Relaxed structures: Pm-3m Ni3Ge(100) on Pm-3m CsPbF3(100)

2 cells of Ni3Ge(100) on 1 of CsPbF3(100), with [01-1] along [010]; the film is strained by −3.6% and −3.6% in the plane and +3.5% along its normal. The learned potential PET-MAD placed the film on the substrate, for up to three pairs of terminations. DFT then relaxed up to 6 Å on each side of the interface, with the rest of the substrate held and the rest of the film rigid, and the same atoms of each slab alone.

The interface (4 Cs, 12 F, 8 Ge, 24 Ni and 4 Pb atoms), relaxed in r2SCAN+rVV10:
52
Lattice="4.8015 0 0 0 4.8015 0 0 0 46.08" pbc="T T F"
F 2.376 2.401 7.077
Cs 0.022 0.003 7.241
F 2.346 0.023 9.268
F 0.057 2.371 9.263
Pb 2.434 2.416 9.376
Cs 0 0 11.917
F 2.401 2.401 11.917
F 2.401 0 14.318
F 0 2.401 14.318
Pb 2.401 2.401 14.318
Cs 0 0 16.718
F 2.401 2.401 16.718
F 2.401 0 19.119
F 0 2.401 19.119
Pb 2.401 2.401 19.119
Cs 4.791 0.02 21.509
F 2.385 2.472 21.55
F 2.415 0.123 23.356
Pb 2.368 2.425 23.849
F 4.758 2.101 23.945
Ni 4.723 2.001 26.099
Ni 2.89 0.227 26.236
Ni 0.513 4.426 26.275
Ni 2.339 2.645 26.372
Ni 1.352 1.185 28.049
Ge 3.783 1.22 28.121
Ni 3.839 3.601 28.057
Ge 1.414 3.607 28.239
Ni 0.186 0.013 29.949
Ni 2.599 0.002 29.936
Ni 0.204 2.404 29.949
Ni 2.613 2.389 29.935
Ni 1.399 1.202 31.779
Ge 3.8 1.202 31.779
Ge 1.399 3.603 31.779
Ni 3.8 3.603 31.779
Ni 0.199 0.002 33.602
Ni 2.599 0.002 33.602
Ni 0.199 2.402 33.602
Ni 2.599 2.402 33.602
Ni 1.398 1.203 35.417
Ge 3.799 1.202 35.406
Ge 1.399 3.603 35.406
Ni 3.798 3.603 35.417
Ni 0.199 0.003 37.238
Ni 2.6 0.004 37.236
Ni 0.199 2.404 37.236
Ni 2.599 2.403 37.238
Ni 1.401 1.203 39.032
Ge 3.803 1.203 39.026
Ge 1.402 3.604 39.026
Ni 3.802 3.604 39.032

The strained slab of Pm-3m Ni3Ge(100) alone (8 Ge and 24 Ni atoms), relaxed in r2SCAN+rVV10:
32
Lattice="4.8015 0 0 0 4.8015 0 0 0 25.92" pbc="T T F"
Ni 4.699 0.319 6.561
Ni 2.905 2.113 6.56
Ni 0.504 2.72 6.56
Ni 2.299 4.513 6.561
Ni 1.401 1.216 8.348
Ni 3.801 3.616 8.348
Ge 3.801 1.215 8.496
Ge 1.401 3.617 8.496
Ni 0.205 0.01 10.245
Ni 2.605 0.019 10.245
Ni 0.196 2.411 10.245
Ni 2.597 2.42 10.245
Ni 1.401 1.214 12.077
Ge 3.801 1.214 12.077
Ge 1.401 3.615 12.077
Ni 3.801 3.615 12.077
Ni 0.2 0.014 13.901
Ni 2.601 0.014 13.901
Ni 0.2 2.415 13.901
Ni 2.601 2.415 13.901
Ni 1.399 1.215 15.716
Ge 3.801 1.214 15.704
Ge 1.401 3.615 15.704
Ni 3.8 3.616 15.716
Ni 0.201 0.015 17.537
Ni 2.602 0.016 17.535
Ni 0.201 2.417 17.535
Ni 2.601 2.416 17.537
Ni 1.403 1.216 19.331
Ge 3.804 1.216 19.325
Ge 1.404 3.616 19.325
Ni 3.804 3.617 19.331

The interface (4 Cs, 12 F, 8 Ge, 24 Ni and 4 Pb atoms), relaxed in r2SCAN+rVV10:
52
Lattice="4.8015 0 0 0 4.8015 0 0 0 44.8" pbc="T T F"
Pb 2.391 2.399 6.549
F 2.389 0.003 6.958
F 4.801 2.4 6.959
F 2.397 2.399 8.757
Cs 4.796 4.801 8.897
F 2.401 0 11.247
F 0 2.401 11.247
Pb 2.401 2.401 11.247
Cs 0 0 13.648
F 2.401 2.401 13.648
F 2.401 0 16.049
F 0 2.401 16.049
Pb 2.401 2.401 16.049
Cs 0 0 18.449
F 2.401 2.401 18.449
F 2.4 4.649 20.418
F 0.004 2.489 20.509
Pb 2.402 2.384 20.78
Cs 4.8 0.012 22.62
F 2.398 3.147 23.241
Ni 2.344 3.121 25.272
Ni 2.976 0.694 25.534
Ni 4.782 2.484 25.531
Ni 0.544 0.133 25.584
Ni 1.558 1.605 27.284
Ni 3.871 3.915 27.28
Ge 1.528 3.944 27.386
Ge 3.951 1.52 27.455
Ni 0.33 0.342 29.16
Ni 2.72 0.338 29.178
Ni 2.731 2.742 29.193
Ni 0.333 2.753 29.178
Ni 1.528 1.545 31.013
Ge 3.929 1.545 31.013
Ge 1.528 3.945 31.013
Ni 3.929 3.945 31.013
Ni 0.328 0.344 32.837
Ni 2.728 0.344 32.837
Ni 0.328 2.745 32.837
Ni 2.728 2.745 32.837
Ge 3.929 1.545 34.641
Ge 1.528 3.945 34.641
Ni 1.527 1.545 34.652
Ni 3.928 3.946 34.652
Ni 0.328 0.345 36.473
Ni 2.729 0.346 36.471
Ni 0.328 2.747 36.471
Ni 2.729 2.746 36.473
Ni 1.53 1.546 38.267
Ge 3.932 1.546 38.261
Ge 1.531 3.947 38.261
Ni 3.931 3.947 38.267

The interface (4 Cs, 12 F, 8 Ge, 24 Ni and 4 Pb atoms), relaxed in r2SCAN+rVV10:
52
Lattice="4.8015 0 0 0 4.8015 0 0 0 44.8" pbc="T T F"
Pb 2.391 2.399 6.508
F 2.389 0.003 6.917
F 4.801 2.4 6.918
F 2.397 2.399 8.716
Cs 4.796 4.801 8.856
F 2.401 0 11.206
F 0 2.401 11.206
Pb 2.401 2.401 11.206
Cs 0 0 13.607
F 2.401 2.401 13.607
F 2.401 0 16.008
F 0 2.401 16.008
Pb 2.401 2.401 16.008
Cs 0 0 18.409
F 2.401 2.401 18.409
F 2.369 0.025 20.486
F 0.122 2.385 20.467
Pb 2.446 2.405 20.757
Cs 0.041 4.798 22.602
F 2.112 2.329 23.262
Ni 2.186 2.338 25.376
Ge 4.591 2.343 25.712
Ge 2.22 4.739 25.716
Ni 4.614 4.743 25.702
Ni 1.018 1.153 27.452
Ni 3.396 1.153 27.455
Ni 1.018 3.53 27.453
Ni 3.396 3.529 27.456
Ni 2.209 2.341 29.287
Ge 4.611 2.341 29.313
Ge 2.207 4.742 29.312
Ni 4.608 4.742 29.272
Ni 1.008 1.141 31.12
Ni 3.409 1.141 31.12
Ni 1.008 3.541 31.12
Ni 3.409 3.541 31.12
Ni 2.209 2.341 32.944
Ge 4.609 2.341 32.944
Ge 2.209 4.742 32.944
Ni 4.609 4.742 32.944
Ni 1.006 1.142 34.758
Ni 3.407 1.142 34.757
Ni 1.006 3.542 34.757
Ni 3.407 3.543 34.758
Ni 2.209 2.343 36.574
Ge 4.609 2.343 36.577
Ge 2.208 4.743 36.577
Ni 4.609 4.744 36.574
Ni 1.009 1.143 38.329
Ni 3.409 1.142 38.33
Ni 1.008 3.543 38.33
Ni 3.41 3.544 38.329

The strained slab of Pm-3m Ni3Ge(100) alone (8 Ge and 24 Ni atoms), relaxed in r2SCAN+rVV10:
32
Lattice="4.8015 0 0 0 4.8015 0 0 0 25.92" pbc="T T F"
Ni 2.225 2.34 6.575
Ge 4.625 2.34 6.614
Ge 2.225 4.741 6.614
Ni 4.625 4.741 6.575
Ni 1.024 1.14 8.403
Ni 3.425 1.14 8.403
Ni 1.024 3.541 8.403
Ni 3.425 3.541 8.403
Ni 2.224 2.34 10.232
Ni 4.625 4.741 10.232
Ge 4.625 2.34 10.254
Ge 2.225 4.741 10.254
Ni 1.024 1.139 12.07
Ni 3.425 1.139 12.07
Ni 1.024 3.54 12.07
Ni 3.425 3.54 12.07
Ni 2.224 2.34 13.894
Ge 4.625 2.34 13.894
Ge 2.224 4.741 13.894
Ni 4.625 4.741 13.894
Ni 1.022 1.141 15.708
Ni 3.422 1.141 15.707
Ni 1.022 3.541 15.707
Ni 3.423 3.542 15.708
Ni 2.224 2.342 17.524
Ge 4.625 2.341 17.527
Ge 2.224 4.742 17.527
Ni 4.625 4.743 17.524
Ni 1.025 1.142 19.279
Ni 3.424 1.141 19.279
Ni 1.024 3.542 19.279
Ni 3.426 3.543 19.279
